Relaxed structures: Fm-3m MgO(100) on P63/mmc BN(0001)

3 cells of MgO(100) on 5 of BN(0001), with [001] along [1-100]; the film is strained by +3.6% and −0.3% in the plane and −0.6% along its normal. The learned potential PET-MAD placed the film on the substrate, for up to three pairs of terminations. DFT then relaxed up to 6 Å on each side of the interface, with the rest of the substrate held and the rest of the film rigid, and the same atoms of each slab alone.

The strained slab of Fm-3m MgO(100) alone (27 Mg and 27 O atoms), relaxed in r2SCAN+rVV10:
54
Lattice="0 4.3341 0 -6.2557 -2.1671 0 0 0 30.24" pbc="T T F"
O -5.731 -0.942 6.769
Mg -3.646 -0.942 6.812
Mg -5.731 1.225 6.812
O -3.646 1.226 6.769
Mg -1.561 1.225 6.812
O -1.561 3.393 6.769
Mg -5.731 -0.942 8.872
O -3.646 -0.942 8.879
O -5.731 1.226 8.879
Mg -3.646 1.225 8.872
O -1.561 1.226 8.879
Mg -1.561 3.393 8.872
O -5.731 -0.941 10.958
Mg -3.646 -0.941 10.959
Mg -5.731 1.226 10.959
O -3.646 1.226 10.958
Mg -1.561 1.226 10.959
O -1.561 3.393 10.958
Mg -5.731 -0.941 13.04
O -3.646 -0.941 13.04
O -5.731 1.226 13.04
Mg -3.646 1.226 13.04
O -1.561 1.226 13.04
Mg -1.561 3.393 13.04
O -5.731 -0.941 15.12
Mg -3.646 -0.941 15.12
Mg -5.731 1.226 15.12
O -3.646 1.226 15.12
Mg -1.561 1.226 15.12
O -1.561 3.393 15.12
Mg -5.731 -0.941 17.2
O -3.646 -0.941 17.2
O -5.731 1.226 17.2
Mg -3.646 1.226 17.2
O -1.561 1.226 17.2
Mg -1.561 3.393 17.2
O -5.733 -0.943 19.266
Mg -3.647 -0.943 19.282
Mg -5.732 1.225 19.282
O -3.647 1.224 19.266
Mg -1.562 1.225 19.282
O -1.562 3.391 19.266
O -3.648 -0.944 21.343
O -5.733 1.223 21.343
O -1.563 1.223 21.343
Mg -5.733 -0.941 21.362
Mg -3.647 1.226 21.362
Mg -1.562 3.393 21.362
Mg -3.647 -0.944 23.432
Mg -5.732 1.223 23.432
Mg -1.561 1.223 23.432
O -5.732 -0.945 23.453
O -3.647 1.222 23.453
O -1.562 3.389 23.453
